Relaxed structures from a DFT study of As on Si's site next to C on O's site in SiO2 (P3221)

They can include metastable forms, forms that only their symmetry keeps from distorting, and reference structures, such as a clean host or a free molecule. Many lattices were held, and may come from another functional. Learned potentials proposed many of the starting structures, and made any amorphous part.

A supercell with the defect (1 As, 1 C, 95 O and 47 Si atoms, charge -1), relaxed in r2SCAN:
144
Lattice="-12.2981 4.2602 0 -2.4596 -12.7805 0 7.3788 4.2602 10.8321" pbc="T T T"
Si -6.222 -10.478 0.046
Si -3.644 -6.228 0.001
Si -6.1 -1.972 0.018
Si -8.539 -6.269 0.062
As -13.44 -7.305 0.433
C -2.388 -10.284 0.503
O -11.841 -6.324 0.63
O -7.01 -6.087 0.563
O -2.159 -6.028 0.604
O -9.516 -1.819 0.623
O -4.626 -1.74 0.619
O -7.119 2.568 0.62
O -12.051 2.419 0.733
O -5.049 -9.915 0.959
O -4.794 1.561 1.046
O -2.203 -2.639 1.055
O -11.989 -2.518 1.126
O -9.544 1.835 1.081
O -4.587 -6.774 1.201
O -7.067 -2.459 1.222
O -9.362 -6.75 1.362
Si -3.704 -10.47 1.679
Si -6.063 -6.522 1.807
Si -1.148 -6.523 1.769
Si -8.554 -2.292 1.828
Si -3.592 -2.237 1.756
Si -10.951 1.999 1.832
Si -6.164 1.967 1.773
Si -10.898 -6.619 1.881
O -1.554 0.79 2.257
O -6.781 0.626 2.416
O -1.637 -7.869 2.488
O -6.61 -7.845 2.543
O -9.064 -3.68 2.463
O -4.156 -3.547 2.496
O -11.359 0.572 2.47
O -11.288 -8.001 2.646
O -3.371 -1.052 2.821
O -1.052 -5.355 2.891
O -6.025 -5.335 2.908
O -5.96 3.066 2.936
O -10.949 -5.433 3.001
O -8.559 -1.185 3.009
O 1.464 -1.174 3.026
O -3.6 -9.596 3.063
Si -2.44 0.119 3.433
Si -7.548 -8.557 3.644
Si -2.597 -8.487 3.623
Si -9.999 -4.302 3.631
Si -0.087 -4.266 3.578
Si -5.111 -4.21 3.609
Si -7.64 -0.011 3.621
Si -9.898 4.215 3.712
O -3.529 -7.305 4.205
O -0.984 -3.061 4.163
O -3.44 1.162 4.165
O -8.546 -7.481 4.323
O -10.917 -3.155 4.303
O -6.067 -3.093 4.271
O -8.579 1.111 4.293
O 1.461 1.149 4.266
O -1.477 -0.518 4.576
O -1.671 -9.116 4.799
O -9.039 -4.927 4.774
O 0.768 -4.911 4.787
O -4.177 -4.839 4.769
O -6.64 -0.584 4.754
O -4.191 3.576 4.828
O -9.074 3.583 4.962
Si -1.066 -1.904 5.289
Si -8.548 -6.311 5.437
Si 1.309 -6.277 5.448
Si -3.602 -6.215 5.378
Si -6.096 -1.951 5.418
Si -3.628 2.178 5.409
Si 1.322 2.274 5.419
Si -8.585 2.153 5.531
O -7.053 -6.104 6.006
O -2.122 -6.002 5.982
O -4.623 -1.683 6.008
O 0.35 -1.701 6.036
O -9.531 -1.764 6.084
O -2.205 2.433 6.122
O 2.759 2.531 6.111
O -7.123 2.254 6.189
O -2.134 -2.367 6.401
O -4.563 -6.778 6.545
O -4.643 1.567 6.523
O 0.309 -6.738 6.636
O -7.066 -2.429 6.611
O 0.299 1.742 6.555
O 2.7 -2.633 6.668
O -7.075 6.052 6.65
Si -3.571 -2.232 7.11
Si -6.029 -6.55 7.174
Si -1.189 -6.514 7.195
Si -1.146 1.95 7.237
Si 1.251 -2.256 7.26
Si -8.523 -2.229 7.266
Si -6.036 1.827 7.312
Si 3.76 2.051 7.284
O -4.02 -3.698 7.622
O -1.702 -7.908 7.827
O -4.052 4.846 7.84
O -9.001 -3.643 7.876
O 0.607 -3.589 7.893
O -1.6 0.558 7.912
O 3.238 0.679 7.955
O -6.48 0.519 8.159
O -5.956 -5.389 8.284
O -1.244 -5.383 8.345
O -3.472 -1.197 8.343
O -5.903 3.064 8.344
O 3.772 -5.36 8.413
O 1.368 -1.117 8.398
O -1.077 3.082 8.389
O 3.824 3.202 8.419
Si -4.969 -4.221 8.833
Si -0.341 -4.238 9.028
Si -2.592 -0.052 9.044
Si -4.997 4.223 8.99
Si -0.162 4.251 9.006
Si 2.371 -8.486 9.064
Si 2.27 0.033 9.078
Si 4.665 -4.269 9.199
O -5.798 -2.997 9.43
O 3.741 -2.97 9.562
O -3.54 1.124 9.618
O -5.94 5.373 9.609
O -1.105 5.384 9.64
O 1.54 -7.286 9.734
O -1.259 -3.097 9.696
O 1.292 1.164 9.688
O -4.043 -4.87 9.998
O 0.539 -4.903 10.189
O -4.078 3.627 10.175
O 5.738 3.583 10.188
O 0.773 3.669 10.19
O -1.711 -0.618 10.28
O 3.17 -0.551 10.289
O 5.205 -4.797 10.621
Si -1.16 6.562 10.745
Si -3.596 2.223 10.803
Si 6.232 2.186 10.809
